Relaxed structures from a DFT study of W substituting for Si at the (011) twin boundary in MnP-type NiSi

They can include metastable forms and reference structures, such as a clean host or a free molecule. Learned potentials proposed many of the starting structures, and made any amorphous part.

A periodic cell (Ni80Si79W), relaxed in r2SCAN with the first 24 atoms held:
160
Lattice="5.111 6.4961 0 -5.111 6.4961 0 0 0 28.746" pbc="T T T"
Ni 1.278 2.086 0
Ni -1.278 2.733 0
Ni -1.278 5.334 0
Ni 3.833 5.334 0
Ni -3.833 5.981 0
Ni 1.278 5.981 0
Ni 1.278 8.582 0
Ni -1.278 9.229 0
Si -0.401 0.762 0.951
Si 0.401 4.01 0.951
Si -0.401 7.258 0.951
Si 0.401 10.507 0.951
Si -2.846 5.54 1.96
Si 2.265 5.54 1.96
Si -2.265 8.788 1.96
Si 2.846 8.788 1.96
Si -0.291 2.292 26.787
Si 0.291 5.54 26.787
Si -0.291 8.788 26.787
Si 0.291 12.036 26.787
Si -2.956 4.011 27.796
Si 2.155 4.01 27.796
Si -2.155 7.258 27.796
Si 2.956 7.258 27.796
Ni -1.218 4.216 2.68
Ni -3.896 7.464 2.682
Ni 1.216 7.464 2.684
Ni -1.22 10.712 2.68
Ni 1.312 3.669 3.067
Ni -1.318 6.916 3.07
Ni 3.79 6.916 3.066
Ni 1.315 10.167 3.07
Si -0.352 2.35 3.839
Si 0.345 5.598 3.842
Si -0.348 8.849 3.838
Si 0.339 12.095 3.836
Si -2.185 4.012 4.786
Si 2.917 4.01 4.784
Si -2.934 7.255 4.787
Si 2.185 7.263 4.787
Ni 1.226 2.717 5.579
Ni -1.247 5.955 5.58
Ni 3.861 5.959 5.586
Ni 1.239 9.216 5.584
Ni -1.323 2.137 5.925
Ni -3.809 5.37 5.913
Ni 1.313 5.377 5.928
Ni -1.33 8.622 5.906
Si 0.35 0.831 6.683
Si -0.366 4.082 6.726
Si 0.357 7.334 6.685
Si -0.386 10.56 6.698
Si -2.226 5.725 7.656
Si 2.93 5.71 7.672
Si -2.944 8.971 7.656
Si 2.203 8.974 7.664
Ni -1.257 7.693 8.403
Ni 3.876 7.666 8.445
Ni 1.204 10.897 8.411
Ni 1.255 4.41 8.465
Ni -1.318 3.843 8.806
Ni -3.837 7.094 8.758
Ni 1.343 7.097 8.75
Ni -1.341 10.319 8.8
Si -0.333 5.814 9.449
Si 0.337 9 9.582
Si -0.375 12.264 9.588
Si 0.371 2.542 9.656
Si -3.025 4.085 10.503
Si 2.921 7.443 10.53
Si -2.324 7.485 10.471
Si 2.17 4.162 10.62
Ni 1.273 6.126 11.235
Ni -1.236 2.885 11.335
Ni -1.498 5.522 11.289
Ni -3.92 6.086 11.318
Ni -1.249 9.295 11.321
Ni 3.808 5.548 11.704
Ni 1.294 8.747 11.705
Ni 1.339 2.37 11.809
Si -0.325 7.295 12.344
Si -0.307 1.008 12.378
Si 0.293 10.678 12.447
W -0.117 4.569 12.877
Si -2.756 5.508 13.345
Si 2.168 5.58 13.384
Si -2.042 8.821 13.434
Si 2.992 8.992 13.452
Ni -3.781 7.478 14.187
Ni 3.843 6.88 14.306
Ni 1.442 3.53 14.418
Ni -1.183 6.846 14.398
Ni 1.351 7.544 14.44
Ni 1.271 10.162 14.392
Ni -1.212 10.776 14.409
Ni -1.381 4.213 14.897
Si -0.276 2.261 15.29
Si 0.445 12.152 15.292
Si 0.446 5.565 15.361
Si -0.348 8.841 15.374
Si -2.243 7.333 16.322
Si 2.856 7.338 16.299
Si 2.337 4.084 16.368
Si -2.99 4.118 16.479
Ni 1.264 2.182 17.098
Ni -1.225 5.418 17.145
Ni 3.923 5.449 17.084
Ni 1.232 8.64 17.149
Ni -1.285 2.762 17.345
Ni -3.8 6.014 17.47
Ni 1.347 5.967 17.454
Ni -1.286 9.21 17.491
Si -0.349 0.852 18.214
Si 0.374 4.048 18.227
Si -0.341 7.268 18.245
Si 0.342 10.564 18.269
Si -2.197 5.696 19.204
Si 2.949 5.69 19.175
Si -2.912 8.934 19.197
Si 2.234 8.94 19.182
Ni -1.225 3.756 19.968
Ni -3.872 6.995 19.988
Ni 1.266 6.994 19.972
Ni -1.23 10.236 19.995
Ni 1.332 4.334 20.315
Ni -1.306 7.583 20.32
Ni 3.808 7.578 20.311
Ni 1.327 10.822 20.34
Si 0.366 2.393 21.087
Si -0.343 5.643 21.087
Si 0.377 8.874 21.092
Si -0.355 12.13 21.097
Si -2.173 4.026 22.058
Si 2.926 4.024 22.067
Si -2.913 7.274 22.059
Si 2.207 7.271 22.056
Ni -1.229 2.076 22.836
Ni -3.862 5.325 22.831
Ni 1.248 5.328 22.833
Ni -1.231 8.571 22.832
Ni 1.317 2.668 23.166
Ni -1.304 5.916 23.164
Ni 3.804 5.913 23.172
Ni 1.325 9.163 23.164
Si 0.377 0.718 23.964
Si -0.364 3.969 23.965
Si 0.378 7.216 23.961
Si -0.36 10.459 23.962
Si -2.896 5.584 24.911
Si 2.213 5.585 24.915
Si -2.208 8.833 24.91
Si 2.905 8.833 24.912
Ni 1.242 3.657 25.679
Ni -1.237 6.907 25.677
Ni 3.874 6.906 25.679
Ni 1.244 10.153 25.68
Ni -1.335 4.208 26.066
Ni -3.772 7.456 26.065
Ni 1.338 7.456 26.064
Ni -1.334 10.704 26.061

A periodic cell (Ni80Si79W), relaxed in r2SCAN with the first 24 atoms held:
160
Lattice="5.111 6.4961 0 -5.111 6.4961 0 0 0 28.746" pbc="T T T"
Ni 1.278 2.086 0
Ni -1.278 2.733 0
Ni -1.278 5.334 0
Ni 3.833 5.334 0
Ni -3.833 5.981 0
Ni 1.278 5.981 0
Ni 1.278 8.582 0
Ni -1.278 9.229 0
Si -0.401 0.762 0.951
Si 0.401 4.01 0.951
Si -0.401 7.258 0.951
Si 0.401 10.507 0.951
Si -2.846 5.54 1.96
Si 2.265 5.54 1.96
Si -2.265 8.788 1.96
Si 2.846 8.788 1.96
Si -0.291 2.292 26.787
Si 0.291 5.54 26.787
Si -0.291 8.788 26.787
Si 0.291 12.036 26.787
Si -2.956 4.011 27.796
Si 2.155 4.01 27.796
Si -2.155 7.258 27.796
Si 2.956 7.258 27.796
Ni -1.218 4.208 2.677
Ni -3.895 7.454 2.675
Ni 1.218 7.454 2.681
Ni -1.222 10.704 2.68
Ni 1.314 3.656 3.064
Ni -1.317 6.902 3.065
Ni 3.793 6.904 3.066
Ni 1.313 10.15 3.062
Si -0.345 2.334 3.827
Si 0.344 5.582 3.83
Si -0.353 8.832 3.826
Si 0.34 12.077 3.825
Si -2.188 3.955 4.773
Si 2.918 3.961 4.781
Si -2.933 7.205 4.774
Si 2.187 7.205 4.779
Ni 1.236 2.655 5.572
Ni -1.25 5.903 5.563
Ni 3.866 5.903 5.578
Ni 1.236 9.155 5.555
Ni -1.316 2.069 5.902
Ni -3.802 5.31 5.896
Ni 1.311 5.317 5.913
Ni -1.332 8.567 5.901
Si 0.366 0.763 6.68
Si -0.36 4.012 6.681
Si 0.347 7.268 6.657
Si -0.367 10.502 6.679
Si -2.216 5.62 7.629
Si 2.185 8.855 7.626
Si 2.914 5.604 7.651
Si -2.938 8.881 7.653
Ni -1.262 7.57 8.403
Ni 3.872 7.55 8.396
Ni 1.234 10.804 8.41
Ni 1.228 4.321 8.462
Ni -1.336 3.712 8.734
Ni 1.301 6.976 8.707
Ni -3.802 6.98 8.767
Ni -1.317 10.212 8.76
Si -0.435 5.678 9.481
Si 0.373 8.909 9.524
Si -0.359 12.157 9.543
Si 0.329 2.414 9.557
Si -2.917 4.032 10.502
Si 2.208 3.985 10.524
Si -2.208 7.278 10.509
Si 2.928 7.27 10.482
Ni 1.205 5.939 11.058
Ni -1.254 2.713 11.318
Ni -3.888 5.963 11.293
Ni -1.215 9.216 11.275
Ni 1.299 2.105 11.635
Ni -1.346 5.394 11.619
Ni 3.767 5.377 11.611
Ni 1.371 8.612 11.598
Si -0.326 7.344 12.315
Si -0.366 0.801 12.44
Si 0.32 4.048 12.361
Si 0.328 10.586 12.393
Si -2.925 5.733 13.408
W 1.81 5.938 13.378
Si 2.863 8.921 13.443
Si -2.165 8.965 13.386
Ni -1.249 4.388 14.298
Ni -3.838 7.655 14.329
Ni -1.338 10.96 14.271
Ni 1.284 3.743 14.418
Ni -1.198 7.034 14.357
Ni 1.267 10.319 14.41
Ni 3.806 7.013 14.459
Ni 1.315 7.791 14.795
Si -0.406 2.492 15.334
Si 0.414 12.255 15.331
Si 0.364 5.719 15.447
Si -0.448 9.081 15.354
Si -2.831 4.246 16.348
Si 2.323 4.274 16.315
Si -2.249 7.478 16.31
Si 2.892 7.527 16.458
Ni 1.25 2.353 17.046
Ni -1.22 5.566 17.132
Ni 3.918 5.598 17.109
Ni 1.209 8.844 17.136
Ni -1.299 2.893 17.485
Ni -3.777 6.137 17.459
Ni 1.323 6.129 17.509
Ni -1.317 9.385 17.463
Si -0.299 0.978 18.249
Si 0.371 4.189 18.237
Si 0.36 10.702 18.245
Si -0.355 7.456 18.257
Si -2.185 5.803 19.209
Si 2.94 5.812 19.201
Si -2.915 9.045 19.172
Si 2.187 9.055 19.205
Ni -1.231 3.848 19.99
Ni -3.861 7.102 19.992
Ni 1.247 7.101 19.995
Ni -1.235 10.349 19.98
Ni 1.327 4.44 20.309
Ni -1.316 7.688 20.335
Ni 3.808 7.69 20.322
Ni 1.323 10.937 20.332
Si 0.38 2.494 21.095
Si -0.359 5.735 21.098
Si 0.368 8.986 21.101
Si -0.358 12.235 21.101
Si -2.186 4.09 22.066
Si 2.922 4.087 22.056
Si -2.914 7.338 22.07
Si 2.201 7.342 22.065
Ni -1.229 2.144 22.831
Ni -3.87 5.386 22.837
Ni 1.244 5.39 22.83
Ni -1.233 8.638 22.838
Ni 1.321 2.725 23.178
Ni -1.309 5.972 23.177
Ni 3.799 5.972 23.175
Ni 1.319 9.221 23.18
Si 0.372 0.772 23.97
Si -0.363 4.022 23.971
Si 0.374 7.269 23.969
Si -0.368 10.517 23.97
Si -2.9 5.601 24.915
Si 2.211 5.601 24.912
Si 2.906 8.85 24.912
Si -2.206 8.85 24.915
Ni 1.24 3.671 25.683
Ni -1.237 6.918 25.682
Ni 3.874 6.918 25.683
Ni 1.241 10.166 25.682
Ni -1.337 4.217 26.072
Ni -3.771 7.465 26.071
Ni 1.34 7.465 26.07
Ni -1.338 10.714 26.07

A periodic cell (Ni80Si79W), relaxed in r2SCAN with the first 24 atoms held:
160
Lattice="5.111 6.4961 0 -5.111 6.4961 0 0 0 28.746" pbc="T T T"
Ni 1.278 2.086 0
Ni -1.278 2.733 0
Ni -1.278 5.334 0
Ni 3.833 5.334 0
Ni -3.833 5.981 0
Ni 1.278 5.981 0
Ni 1.278 8.582 0
Ni -1.278 9.229 0
Si -0.401 0.762 0.951
Si 0.401 4.01 0.951
Si -0.401 7.258 0.951
Si 0.401 10.507 0.951
Si -2.846 5.54 1.96
Si 2.265 5.54 1.96
Si -2.265 8.788 1.96
Si 2.846 8.788 1.96
Si -0.291 2.292 26.787
Si 0.291 5.54 26.787
Si -0.291 8.788 26.787
Si 0.291 12.036 26.787
Si -2.956 4.011 27.796
Si 2.155 4.01 27.796
Si -2.155 7.258 27.796
Si 2.956 7.258 27.796
Ni -1.223 4.203 2.687
Ni -3.895 7.453 2.684
Ni 1.219 7.452 2.676
Ni -1.221 10.702 2.679
Ni 1.31 3.653 3.07
Ni -1.322 6.904 3.072
Ni 3.794 6.903 3.066
Ni 1.315 10.149 3.064
Si -0.348 2.329 3.847
Si 0.339 5.583 3.83
Si -0.343 8.828 3.821
Si 0.339 12.074 3.831
Si -2.197 3.95 4.788
Si 2.923 3.946 4.78
Si -2.946 7.193 4.788
Si 2.191 7.2 4.779
Ni 1.24 2.644 5.59
Ni -1.256 5.901 5.582
Ni 3.869 5.897 5.581
Ni 1.232 9.139 5.577
Ni -1.322 2.06 5.93
Ni -3.815 5.303 5.911
Ni 1.322 5.305 5.896
Ni -1.321 8.541 5.885
Si 0.354 0.751 6.726
Si -0.365 4.011 6.665
Si 0.367 7.242 6.66
Si -0.388 10.489 6.675
Si -2.238 5.598 7.649
Si 2.928 5.605 7.656
Si -2.907 8.836 7.655
Si 2.157 8.833 7.661
Ni 1.246 4.287 8.39
Ni -1.226 7.51 8.37
Ni 1.193 10.795 8.409
Ni 3.854 7.553 8.462
Ni -1.347 3.704 8.704
Ni 1.299 6.915 8.745
Ni -3.813 6.992 8.823
Ni -1.327 10.209 8.766
Si 0.346 8.87 9.546
Si 0.333 2.462 9.575
Si -0.344 5.573 9.562
Si -0.398 12.162 9.611
Si 2.236 4.004 10.522
Si -3.008 4.067 10.465
Si -2.043 7.146 10.455
Si 2.797 7.255 10.517
Ni -1.437 2.723 11.123
Ni 1.202 5.859 11.329
Ni -3.866 5.956 11.281
Ni -1.17 9.189 11.288
Ni -3.533 8.437 11.419
Ni -1.325 5.318 11.672
Ni 3.766 5.521 11.743
Ni 1.278 8.689 11.682
Si -0.259 1 12.312
Si -0.287 7.291 12.447
Si 0.272 10.633 12.422
W 0.366 3.665 12.473
Si 3.008 9.12 13.333
Si -2.927 5.75 13.406
Si 2.1 5.728 13.445
Si -2.179 9.024 13.387
Ni -3.876 7.723 14.236
Ni 3.83 7.051 14.296
Ni -1.246 10.942 14.347
Ni -1.298 7.069 14.421
Ni 1.317 7.724 14.365
Ni 1.281 10.306 14.392
Ni -1.295 4.482 14.502
Ni 1.361 3.842 14.577
Si -0.378 2.513 15.273
Si -0.408 9.036 15.326
Si 0.396 12.31 15.3
Si 0.427 5.825 15.358
Si -2.869 4.307 16.349
Si 2.862 7.516 16.285
Si -2.283 7.56 16.349
Si 2.309 4.309 16.469
Ni -1.213 5.629 17.041
Ni 1.241 8.861 17.042
Ni 1.218 2.389 17.085
Ni 3.934 5.635 17.103
Ni -1.305 2.921 17.397
Ni -3.793 6.173 17.444
Ni 1.343 6.184 17.485
Ni -1.282 9.406 17.483
Si -0.337 1.011 18.223
Si 0.339 4.251 18.232
Si -0.329 7.478 18.227
Si 0.374 10.728 18.231
Si 2.211 9.063 19.147
Si -2.18 5.823 19.155
Si 2.948 5.83 19.194
Si -2.919 9.082 19.175
Ni -1.234 3.875 19.966
Ni -3.86 7.121 19.967
Ni 1.254 7.122 19.973
Ni -1.224 10.367 19.983
Ni 1.323 4.461 20.318
Ni -1.309 7.706 20.298
Ni 3.805 7.71 20.311
Ni 1.334 10.945 20.309
Si 0.372 2.509 21.083
Si -0.361 5.76 21.084
Si 0.38 8.997 21.083
Si -0.348 12.252 21.089
Si -2.183 4.098 22.05
Si -2.91 7.349 22.045
Si 2.928 4.105 22.055
Si 2.203 7.348 22.05
Ni -1.229 2.15 22.827
Ni -3.864 5.4 22.823
Ni 1.243 5.4 22.824
Ni -1.231 8.648 22.818
Ni 1.321 2.734 23.163
Ni -1.311 5.981 23.166
Ni 3.804 5.982 23.171
Ni 1.322 9.229 23.167
Si 0.377 0.782 23.963
Si -0.365 4.03 23.962
Si 0.373 7.278 23.961
Si -0.363 10.525 23.963
Si -2.9 5.604 24.907
Si 2.211 5.604 24.907
Si -2.205 8.852 24.903
Si 2.907 8.852 24.907
Ni 1.241 3.672 25.679
Ni -1.236 6.922 25.679
Ni 3.875 6.921 25.68
Ni 1.241 10.168 25.68
Ni -1.337 4.219 26.066
Ni -3.77 7.466 26.067
Ni 1.34 7.466 26.065
Ni -1.337 10.714 26.066

A slab (Ni80Si79W), relaxed in r2SCAN with the first 24 atoms held:
160
Lattice="5.111 6.4961 0 -5.111 6.4961 0 0 0 40.47" pbc="T T F"
Si -0.293 2.347 19.711
Si 0.298 5.595 19.711
Si -0.293 8.843 19.711
Si 0.298 12.091 19.711
Si -2.95 4.055 20.719
Si 2.161 4.055 20.719
Si -2.156 7.303 20.719
Si 2.955 7.303 20.719
Ni 1.278 2.13 21.662
Ni -1.276 2.772 21.68
Ni -1.273 5.379 21.662
Ni 3.838 5.378 21.662
Ni -3.829 6.02 21.68
Ni 1.282 6.02 21.68
Ni 1.278 8.627 21.662
Ni -1.276 9.268 21.68
Si -0.399 0.802 22.62
Si 0.404 4.05 22.62
Si -0.399 7.298 22.62
Si 0.404 10.546 22.62
Si -2.842 5.568 23.636
Si 2.269 5.568 23.636
Si -2.263 8.816 23.636
Si 2.848 8.816 23.636
Si -2.956 5.702 6.499
Si 2.155 5.702 6.499
Si -2.151 8.951 6.5
Si 2.96 8.951 6.5
Ni 1.283 3.755 7.283
Ni -1.279 7.004 7.282
Ni 3.832 7.003 7.282
Ni 1.283 10.252 7.283
Ni -1.343 4.392 7.511
Ni -3.764 7.64 7.51
Ni 1.347 7.64 7.51
Ni -1.343 10.889 7.511
Si -0.347 2.455 8.208
Si 0.352 5.703 8.208
Si -0.347 8.951 8.208
Si 0.351 12.2 8.208
Si -2.886 4.218 9.258
Si 2.226 4.218 9.258
Si -2.221 7.465 9.258
Si 2.89 7.465 9.258
Ni 1.233 2.284 10.024
Ni -1.228 5.532 10.025
Ni 3.882 5.532 10.025
Ni 1.233 8.78 10.024
Ni -1.305 2.859 10.341
Ni -3.802 6.107 10.342
Ni 1.31 6.107 10.342
Ni -1.305 9.355 10.341
Si -0.355 0.922 11.127
Si 0.36 4.17 11.127
Si -0.355 7.418 11.127
Si 0.36 10.666 11.126
Si -2.197 5.811 12.091
Si 2.913 5.811 12.091
Si -2.909 9.059 12.09
Si 2.202 9.059 12.09
Ni -1.237 3.868 12.879
Ni -3.87 7.116 12.88
Ni 1.241 7.116 12.879
Ni -1.237 10.364 12.879
Ni 1.318 4.452 13.207
Ni -1.314 7.7 13.207
Ni 3.797 7.7 13.206
Ni 1.318 10.948 13.206
Si 0.364 2.508 13.996
Si -0.36 5.756 13.996
Si 0.364 9.004 13.996
Si -0.361 12.252 13.996
Si -2.194 4.117 14.96
Si 2.917 4.116 14.96
Si -2.912 7.364 14.961
Si 2.198 7.364 14.96
Ni -1.237 2.171 15.735
Ni -3.87 5.419 15.736
Ni 1.241 5.418 15.736
Ni -1.236 8.666 15.737
Ni 1.316 2.751 16.083
Ni -1.312 5.999 16.084
Ni 3.799 5.999 16.083
Ni 1.316 9.247 16.083
Si 0.368 0.804 16.875
Si -0.364 4.052 16.875
Si 0.369 7.3 16.875
Si -0.364 10.548 16.875
Si -2.904 5.648 17.824
Si 2.207 5.648 17.824
Si -2.204 8.897 17.824
Si 2.908 8.896 17.823
Ni 1.242 3.717 18.599
Ni -1.238 6.965 18.601
Ni 3.874 6.964 18.6
Ni 1.242 10.212 18.599
Ni -1.334 4.27 18.977
Ni -3.773 7.518 18.976
Ni 1.339 7.519 18.975
Ni -1.334 10.766 18.976
Ni -3.89 7.494 24.346
Ni -1.213 4.235 24.36
Ni 1.214 7.491 24.365
Ni -1.22 10.729 24.358
Ni 1.313 3.689 24.743
Ni -1.314 6.942 24.742
Ni 3.795 6.942 24.737
Ni 1.314 10.182 24.738
Si -0.337 2.36 25.527
Si 0.336 5.62 25.519
Si 0.355 12.126 25.489
Si -0.354 8.867 25.556
Si -2.164 4 26.465
Si 2.896 4.021 26.469
Si 2.179 7.247 26.462
Si -2.899 7.292 26.462
Ni 3.879 5.984 27.228
Ni 1.222 2.704 27.292
Ni -1.245 5.952 27.285
Ni 1.277 9.186 27.251
Ni -3.744 5.401 27.549
Ni -1.315 2.108 27.612
Ni 1.291 5.384 27.597
Ni -1.336 8.644 27.665
Si -0.275 10.601 28.203
Si 0.353 0.794 28.427
Si -0.374 4.059 28.407
Si 0.328 7.321 28.438
Si 2.896 5.66 29.315
Si -2.256 5.649 29.371
Si -3.001 8.861 29.393
Si 2.184 8.865 29.374
Ni 1.218 4.375 30.088
Ni -1.252 10.182 30.086
Ni 3.859 7.532 30.205
Ni -1.315 7.587 30.212
Ni 1.246 10.776 30.184
Ni -1.361 3.723 30.476
Ni -3.848 6.965 30.527
Ni 1.304 7.031 30.498
Si -0.39 5.7 31.134
Si 0.307 2.43 31.325
Si -0.431 11.984 31.252
Si 0.123 8.933 31.414
W -2.518 9.787 32.068
Si -2.936 3.744 32.279
Si 2.947 7.031 32.294
Si -2.22 7.099 32.448
Ni 1.308 5.622 32.699
Ni -3.937 5.676 32.924
Ni -1.237 2.453 33.05
Ni -1.243 5.036 33.081
Ni 1.305 8.29 33.224
Ni 3.759 5.046 33.309
Ni 1.162 1.646 33.425
Si 0.568 3.744 33.603
Ni -1.09 8.807 33.704
Si -0.195 6.77 33.979
Si 0.465 10.334 34.043
Si 4.617 6.938 34.113

A slab (Ni80Si79W), relaxed in r2SCAN with the first 24 atoms held:
160
Lattice="5.111 6.4961 0 -5.111 6.4961 0 0 0 40.47" pbc="T T F"
Si -0.293 2.347 19.711
Si 0.298 5.595 19.711
Si -0.293 8.843 19.711
Si 0.298 12.091 19.711
Si -2.95 4.055 20.719
Si 2.161 4.055 20.719
Si -2.156 7.303 20.719
Si 2.955 7.303 20.719
Ni 1.278 2.13 21.662
Ni -1.276 2.772 21.68
Ni -1.273 5.379 21.662
Ni 3.838 5.378 21.662
Ni -3.829 6.02 21.68
Ni 1.282 6.02 21.68
Ni 1.278 8.627 21.662
Ni -1.276 9.268 21.68
Si -0.399 0.802 22.62
Si 0.404 4.05 22.62
Si -0.399 7.298 22.62
Si 0.404 10.546 22.62
Si -2.842 5.568 23.636
Si 2.269 5.568 23.636
Si -2.263 8.816 23.636
Si 2.848 8.816 23.636
Si -2.068 9.147 6.329
Si -3.15 6.131 6.384
Ni -1.478 4.744 6.611
Si 2.258 5.969 6.588
Si 2.916 9.169 6.798
Ni 1.403 3.963 6.918
Ni -1.298 7.256 7.15
Ni 1.192 10.528 7.146
Ni 3.909 7.247 7.354
Ni -1.307 11.095 7.473
Ni 1.313 7.713 7.63
Ni -3.793 7.951 7.582
Si 0.112 5.699 7.931
Si -0.363 9.126 8.2
Si 0.387 12.386 8.246
W -0.368 3.176 8.389
Si -2.814 4.091 9.127
Si 2.171 4.052 9.083
Si -2.182 7.414 9.206
Si 2.968 7.583 9.309
Ni -1.172 5.422 10.01
Ni 3.82 5.496 9.976
Ni 1.293 2.18 10.144
Ni 1.315 6.084 10.128
Ni 1.185 8.755 10.06
Ni -3.748 6.023 10.332
Ni -1.318 9.311 10.336
Ni -1.334 2.79 10.638
Si -0.33 0.816 11.105
Si 0.415 4.157 11.101
Si -0.339 7.341 11.108
Si 0.347 10.636 11.084
Si 2.834 5.79 12.015
Si -2.15 5.774 12.083
Si -2.878 9.057 12.138
Si 2.118 9.055 12.166
Ni -1.244 3.851 12.945
Ni -3.851 7.096 12.851
Ni 1.228 7.099 12.927
Ni -1.23 10.379 12.862
Ni 1.325 4.442 13.215
Ni -1.299 7.676 13.211
Ni 3.795 7.701 13.153
Ni 1.298 10.966 13.191
Si 0.378 2.486 13.989
Si -0.366 5.73 14.012
Si 0.346 9.019 14.015
Si -0.376 12.269 13.975
Si 2.92 4.119 14.949
Si -2.91 7.357 14.949
Si -2.217 4.128 14.975
Si 2.206 7.376 14.966
Ni -1.233 2.183 15.721
Ni -3.885 5.427 15.738
Ni 1.244 5.426 15.735
Ni -1.24 8.666 15.743
Ni 1.321 2.748 16.083
Ni -1.315 6.006 16.096
Ni 3.797 6.005 16.073
Ni 1.312 9.254 16.098
Si 0.363 0.81 16.872
Si -0.356 4.058 16.874
Si 0.37 7.302 16.883
Si -0.37 10.554 16.877
Si -2.909 5.651 17.826
Si 2.21 5.65 17.822
Si -2.204 8.897 17.828
Si 2.911 8.897 17.82
Ni 1.243 3.718 18.6
Ni -1.239 6.964 18.601
Ni 3.874 6.965 18.6
Ni 1.243 10.213 18.601
Ni -1.332 4.27 18.975
Ni -3.775 7.521 18.976
Ni 1.34 7.519 18.984
Ni -1.336 10.767 18.98
Ni -1.215 4.238 24.355
Ni -3.89 7.486 24.355
Ni 1.221 7.486 24.355
Ni -1.215 10.735 24.355
Ni 1.318 3.692 24.743
Ni -1.312 6.94 24.744
Ni 3.799 6.94 24.744
Ni 1.318 10.188 24.744
Si -0.339 2.37 25.515
Si 0.346 5.619 25.515
Si -0.339 8.866 25.515
Si 0.346 12.115 25.516
Si -2.186 4.018 26.464
Si 2.926 4.018 26.464
Si -2.919 7.265 26.464
Si 2.192 7.266 26.464
Ni 1.244 2.715 27.267
Ni -1.238 5.962 27.267
Ni 3.873 5.963 27.267
Ni 1.244 9.211 27.267
Ni -1.315 2.132 27.596
Ni -3.79 5.38 27.596
Ni 1.322 5.38 27.595
Ni -1.315 8.628 27.596
Si 0.357 0.826 28.376
Si -0.351 4.074 28.376
Si 0.357 7.322 28.375
Si -0.351 10.57 28.376
Si -2.192 5.675 29.345
Si 2.919 5.675 29.345
Si -2.913 8.923 29.345
Si 2.198 8.923 29.345
Ni 1.252 4.365 30.13
Ni -1.245 7.613 30.13
Ni 3.865 7.613 30.131
Ni 1.252 10.861 30.13
Ni -1.32 3.784 30.438
Ni -3.785 7.032 30.438
Ni 1.327 7.033 30.439
Ni -1.32 10.281 30.438
Si 0.34 2.473 31.209
Si -0.333 5.72 31.209
Si 0.34 8.969 31.209
Si -0.333 12.217 31.209
Si -2.898 3.954 32.261
Si 2.213 3.954 32.261
Si -2.206 7.202 32.261
Si 2.905 7.202 32.261
Ni -1.205 2.642 32.952
Ni -3.899 5.89 32.952
Ni 1.212 5.89 32.952
Ni -1.205 9.138 32.952
Ni 1.279 2.008 33.188
Ni -1.272 5.255 33.188
Ni 3.839 5.255 33.188
Ni 1.279 8.504 33.188
Si -0.4 0.706 33.964
Si 0.406 3.954 33.964
Si -0.4 7.202 33.964
Si 0.406 10.45 33.965
